Relaxed structures from a DFT study of SiCl4 adsorbed on Si(111), with one CH3 on each top Si atom

They can include metastable forms and reference structures, such as a clean host or a free molecule. Learned potentials proposed many of the starting structures, and made any amorphous part.

A slab (C9Cl4H36Si55), relaxed in r2SCAN+rVV10 with the first 27 atoms held:
104
Lattice="11.531 0 0 -5.7655 9.9862 0 0 0 32" pbc="T T F"
H 1.919 1.111 5
H 5.762 1.111 5
H 9.606 1.111 5
H -0.003 4.44 5
H 3.841 4.44 5
H 7.684 4.44 5
H -1.925 7.769 5
H 1.919 7.769 5
H 5.762 7.769 5
Si 1.922 1.11 6.495
Si 5.766 1.11 6.495
Si 9.609 1.11 6.495
Si 0 4.438 6.495
Si 3.844 4.438 6.495
Si 7.687 4.438 6.495
Si -1.922 7.767 6.495
Si 1.922 7.767 6.495
Si 5.766 7.767 6.495
Si 0 0 7.28
Si 3.844 0 7.28
Si 7.687 0 7.28
Si -1.922 3.329 7.28
Si 1.922 3.329 7.28
Si 5.766 3.329 7.28
Si -3.844 6.657 7.28
Si 0 6.657 7.28
Si 3.844 6.657 7.28
Si 0 0 9.629
Si 7.687 0 9.629
Si -1.922 3.329 9.629
Si 1.922 3.329 9.629
Si 5.766 3.328 9.629
Si -3.842 6.658 9.628
Si -0.001 6.658 9.628
Si 3.844 6.658 9.629
Si -1.922 9.985 9.628
Si 0.001 2.219 10.415
Si 3.844 2.217 10.411
Si 7.688 2.219 10.415
Si -1.921 5.547 10.416
Si 1.921 5.548 10.411
Si 5.768 5.548 10.411
Si -3.843 8.876 10.416
Si 0.001 8.876 10.416
Si 3.844 8.876 10.415
Si 0.001 2.218 12.766
Si 3.844 2.215 12.759
Si 7.688 2.218 12.765
Si -1.92 5.546 12.766
Si 1.92 5.548 12.76
Si 5.769 5.548 12.759
Si -3.844 8.874 12.767
Si 0 8.876 12.767
Si 3.844 8.875 12.766
Si 3.845 4.437 13.536
Si 1.923 1.108 13.556
Si 5.766 1.109 13.556
Si 9.61 1.108 13.557
Si 0.003 4.436 13.557
Si 7.689 4.437 13.555
Si -1.921 7.765 13.557
Si 1.922 7.765 13.556
Si 5.765 7.764 13.557
C 3.848 4.437 15.438
C 1.927 1.111 15.462
C 5.761 1.112 15.463
C 9.612 1.109 15.463
C 0.011 4.443 15.464
C 7.687 4.437 15.461
C -1.919 7.766 15.464
C 1.926 7.763 15.463
C 5.768 7.758 15.464
H 4.746 0.996 15.848
H 2.333 2.047 15.849
H 4.487 3.641 15.826
H 2.841 4.282 15.83
H 6.675 4.318 15.849
H 0.421 5.379 15.848
H 4.218 5.386 15.828
H 6.376 6.936 15.848
H 2.536 0.294 15.854
H 6.366 0.294 15.858
H 10.218 0.29 15.854
H 0.916 0.996 15.856
H 8.6 0.996 15.855
H 6.163 2.048 15.857
H 10.021 2.044 15.853
H 0.62 3.626 15.857
H 8.296 3.621 15.853
H -0.999 4.329 15.861
H 8.089 5.374 15.853
H -1.314 6.946 15.854
H 2.533 6.943 15.851
H 0.914 7.646 15.856
H 4.758 7.638 15.858
H -2.932 7.653 15.855
H -1.511 8.7 15.854
H 2.333 8.697 15.854
H 6.176 8.691 15.858
Cl 3.818 2.495 18.644
Cl 5.594 5.286 18.64
Cl 2.289 5.429 18.669
Si 3.906 4.401 19.318
Cl 3.923 4.392 21.34

A slab (C9Cl4H36Si55), relaxed in r2SCAN+rVV10 with the first 27 atoms held:
104
Lattice="11.531 0 0 -5.7655 9.9862 0 0 0 32" pbc="T T F"
H 1.919 1.111 5
H 5.762 1.111 5
H 9.606 1.111 5
H -0.003 4.44 5
H 3.841 4.44 5
H 7.684 4.44 5
H -1.925 7.769 5
H 1.919 7.769 5
H 5.762 7.769 5
Si 1.922 1.11 6.495
Si 5.766 1.11 6.495
Si 9.609 1.11 6.495
Si 0 4.438 6.495
Si 3.844 4.438 6.495
Si 7.687 4.438 6.495
Si -1.922 7.767 6.495
Si 1.922 7.767 6.495
Si 5.766 7.767 6.495
Si 0 0 7.28
Si 3.844 0 7.28
Si 7.687 0 7.28
Si -1.922 3.329 7.28
Si 1.922 3.329 7.28
Si 5.766 3.329 7.28
Si -3.844 6.657 7.28
Si 0 6.657 7.28
Si 3.844 6.657 7.28
Si 0 0.001 9.628
Si 3.845 0 9.628
Si 7.686 0.001 9.628
Si -1.922 3.329 9.629
Si 1.922 3.329 9.629
Si 5.765 3.328 9.629
Si -3.844 6.657 9.629
Si -0.001 6.658 9.629
Si 3.843 6.657 9.629
Si 0.001 2.219 10.415
Si 3.843 2.218 10.415
Si 7.687 2.22 10.416
Si -1.922 5.547 10.415
Si 1.922 5.548 10.415
Si 5.766 5.546 10.412
Si -3.842 8.877 10.412
Si 0.001 8.876 10.415
Si 3.843 8.877 10.411
Si 0 2.218 12.765
Si 3.842 2.215 12.766
Si 7.686 2.221 12.766
Si -1.922 5.546 12.765
Si 1.921 5.547 12.765
Si 5.764 5.544 12.76
Si -3.841 8.876 12.76
Si 0.003 8.876 12.766
Si 3.842 8.877 12.76
Si 5.766 7.766 13.54
Si 1.921 1.105 13.559
Si 5.766 1.108 13.557
Si 9.608 1.11 13.552
Si 0.001 4.437 13.557
Si 3.843 4.435 13.553
Si 7.687 4.44 13.559
Si -1.919 7.766 13.553
Si 1.926 7.766 13.559
C 5.767 7.769 15.443
C 1.922 1.101 15.466
C 5.768 1.11 15.464
C 9.615 1.107 15.457
C 0.002 4.438 15.463
C 3.846 4.443 15.458
C 7.683 4.444 15.466
C -1.923 7.766 15.459
C 1.934 7.771 15.466
H 10.23 0.291 15.84
H 4.247 5.383 15.84
H 6.391 6.963 15.835
H -2.936 7.643 15.844
H 4.757 7.633 15.834
H 6.154 8.712 15.831
H 2.525 0.278 15.853
H 6.375 0.291 15.854
H 0.91 0.987 15.859
H 4.756 0.995 15.856
H 8.605 0.98 15.853
H 2.332 2.033 15.858
H 6.175 2.045 15.852
H 10.016 2.042 15.851
H 0.608 3.618 15.853
H 4.459 3.631 15.854
H 8.285 3.623 15.86
H -1.01 4.324 15.855
H 2.835 4.325 15.853
H 6.669 4.334 15.854
H 0.411 5.372 15.852
H 8.091 5.378 15.857
H -1.312 6.951 15.852
H 2.541 6.952 15.858
H 0.924 7.659 15.862
H -1.526 8.704 15.851
H 2.346 8.705 15.851
Cl 5.235 5.947 18.67
Cl -3.937 8.264 18.669
Cl 4.407 9.149 18.658
Si 5.743 7.789 19.335
Cl 5.736 7.797 21.357

A slab (C9Cl4H36Si55), relaxed in r2SCAN+rVV10 with the first 27 atoms held:
104
Lattice="11.531 0 0 -5.7655 9.9862 0 0 0 32" pbc="T T F"
H 1.919 1.111 5
H 5.762 1.111 5
H 9.606 1.111 5
H -0.003 4.44 5
H 3.841 4.44 5
H 7.684 4.44 5
H -1.925 7.769 5
H 1.919 7.769 5
H 5.762 7.769 5
Si 1.922 1.11 6.495
Si 5.766 1.11 6.495
Si 9.609 1.11 6.495
Si 0 4.438 6.495
Si 3.844 4.438 6.495
Si 7.687 4.438 6.495
Si -1.922 7.767 6.495
Si 1.922 7.767 6.495
Si 5.766 7.767 6.495
Si 0 0 7.28
Si 3.844 0 7.28
Si 7.687 0 7.28
Si -1.922 3.329 7.28
Si 1.922 3.329 7.28
Si 5.766 3.329 7.28
Si -3.844 6.657 7.28
Si 0 6.657 7.28
Si 3.844 6.657 7.28
Si 0 -0.001 9.629
Si 3.844 -0.001 9.629
Si -1.921 3.328 9.628
Si 1.922 3.328 9.629
Si 5.765 3.328 9.629
Si -3.843 6.657 9.629
Si 0.002 6.657 9.628
Si 3.843 6.658 9.628
Si 1.922 9.984 9.628
Si 0.001 2.218 10.414
Si 3.844 2.219 10.415
Si 7.688 2.217 10.411
Si -1.92 5.548 10.411
Si 1.924 5.547 10.415
Si 5.765 5.548 10.412
Si -3.843 8.876 10.416
Si 0 8.875 10.416
Si 3.844 8.876 10.416
Si 0.001 2.216 12.764
Si 3.844 2.217 12.765
Si 7.688 2.214 12.759
Si -1.918 5.546 12.759
Si 1.926 5.546 12.766
Si 5.765 5.547 12.761
Si -3.843 8.874 12.766
Si 0 8.872 12.766
Si 3.844 8.876 12.767
Si 7.69 4.435 13.539
Si 1.923 1.107 13.557
Si 5.766 1.106 13.553
Si 9.61 1.109 13.557
Si 0.004 4.436 13.552
Si 3.848 4.436 13.558
Si -1.922 7.762 13.558
Si 1.923 7.765 13.557
Si 5.766 7.765 13.556
C 7.694 4.433 15.441
C 1.925 1.109 15.463
C 5.769 1.111 15.459
C 9.605 1.113 15.464
C 0.001 4.435 15.457
C 3.855 4.441 15.465
C -1.92 7.755 15.465
C 1.924 7.765 15.464
C 5.77 7.762 15.463
H 8.59 0.998 15.85
H 6.168 2.05 15.844
H 8.326 3.631 15.827
H -1.013 4.312 15.842
H 6.687 4.284 15.834
H 8.072 5.378 15.834
H 6.38 6.944 15.85
H 2.529 0.289 15.854
H 6.384 0.299 15.852
H 10.21 0.294 15.859
H 0.912 0.997 15.854
H 4.759 0.988 15.853
H 2.333 2.043 15.852
H 10.008 2.048 15.857
H 0.611 3.619 15.85
H 4.463 3.624 15.858
H 2.844 4.328 15.861
H 0.398 5.372 15.851
H 4.265 5.377 15.85
H -1.314 6.933 15.851
H 2.53 6.946 15.854
H -2.931 7.637 15.858
H 4.759 7.642 15.856
H 0.911 7.651 15.854
H -1.512 8.687 15.859
H 2.331 8.7 15.854
H 6.175 8.697 15.855
Cl 7.494 2.415 18.622
Cl -1.956 4.986 18.641
Cl 6.309 5.503 18.701
Si 7.803 4.288 19.322
Cl 7.835 4.246 21.343

A slab (C9Cl4H36Si55), relaxed in r2SCAN+rVV10 with the first 27 atoms held:
104
Lattice="11.531 0 0 -5.7655 9.9862 0 0 0 32" pbc="T T F"
H 1.919 1.111 5
H 5.762 1.111 5
H 9.606 1.111 5
H -0.003 4.44 5
H 3.841 4.44 5
H 7.684 4.44 5
H -1.925 7.769 5
H 1.919 7.769 5
H 5.762 7.769 5
Si 1.922 1.11 6.495
Si 5.766 1.11 6.495
Si 9.609 1.11 6.495
Si 0 4.438 6.495
Si 3.844 4.438 6.495
Si 7.687 4.438 6.495
Si -1.922 7.767 6.495
Si 1.922 7.767 6.495
Si 5.766 7.767 6.495
Si 0 0 7.28
Si 3.844 0 7.28
Si 7.687 0 7.28
Si -1.922 3.329 7.28
Si 1.922 3.329 7.28
Si 5.766 3.329 7.28
Si -3.844 6.657 7.28
Si 0 6.657 7.28
Si 3.844 6.657 7.28
Si 0 0.001 9.628
Si 3.845 0.001 9.628
Si 7.686 0.002 9.628
Si -1.922 3.33 9.629
Si 1.922 3.33 9.629
Si 5.765 3.329 9.628
Si -3.844 6.658 9.629
Si 0 6.658 9.629
Si 3.843 6.658 9.629
Si 0 2.22 10.415
Si 3.843 2.219 10.416
Si 7.687 2.22 10.416
Si -1.922 5.548 10.415
Si 1.922 5.549 10.415
Si 5.765 5.547 10.411
Si -3.842 8.878 10.411
Si 0.001 8.877 10.416
Si 3.842 8.878 10.411
Si 0 2.22 12.766
Si 3.842 2.218 12.767
Si 7.686 2.221 12.767
Si -1.922 5.548 12.766
Si 1.921 5.548 12.766
Si 5.764 5.545 12.76
Si -3.841 8.878 12.759
Si 0.001 8.877 12.767
Si 3.841 8.879 12.759
Si 5.766 7.767 13.537
Si 1.921 1.108 13.557
Si 5.766 1.11 13.557
Si 9.608 1.11 13.554
Si 0 4.438 13.557
Si 3.844 4.438 13.555
Si 7.686 4.441 13.558
Si -1.921 7.767 13.555
Si 1.924 7.767 13.557
C 5.767 7.77 15.439
C 1.924 1.103 15.464
C 5.768 1.112 15.464
C 9.613 1.11 15.46
C 0.002 4.44 15.463
C 3.847 4.443 15.461
C 7.681 4.446 15.465
C -1.923 7.769 15.461
C 1.933 7.774 15.464
H 2.53 0.281 15.849
H 10.224 0.293 15.847
H 4.253 5.38 15.847
H 6.403 6.974 15.83
H 4.76 7.62 15.831
H 2.343 8.71 15.847
H 6.141 8.72 15.826
H 6.373 0.292 15.855
H 0.913 0.986 15.86
H 4.755 0.999 15.856
H 8.602 0.989 15.855
H 2.333 2.035 15.857
H 6.176 2.046 15.852
H 10.017 2.046 15.851
H 0.607 3.62 15.854
H 4.457 3.627 15.854
H 8.284 3.627 15.861
H -1.011 4.328 15.855
H 2.836 4.327 15.856
H 6.666 4.334 15.851
H 0.411 5.375 15.852
H 8.086 5.381 15.856
H -1.315 6.953 15.854
H 2.542 6.958 15.858
H -2.935 7.651 15.85
H 0.922 7.661 15.861
H -1.521 8.706 15.852
Cl -4.03 8.58 18.648
Cl 4.21 8.92 18.641
Cl 5.561 5.9 18.661
Si 5.757 7.804 19.318
Cl 5.754 7.817 21.34
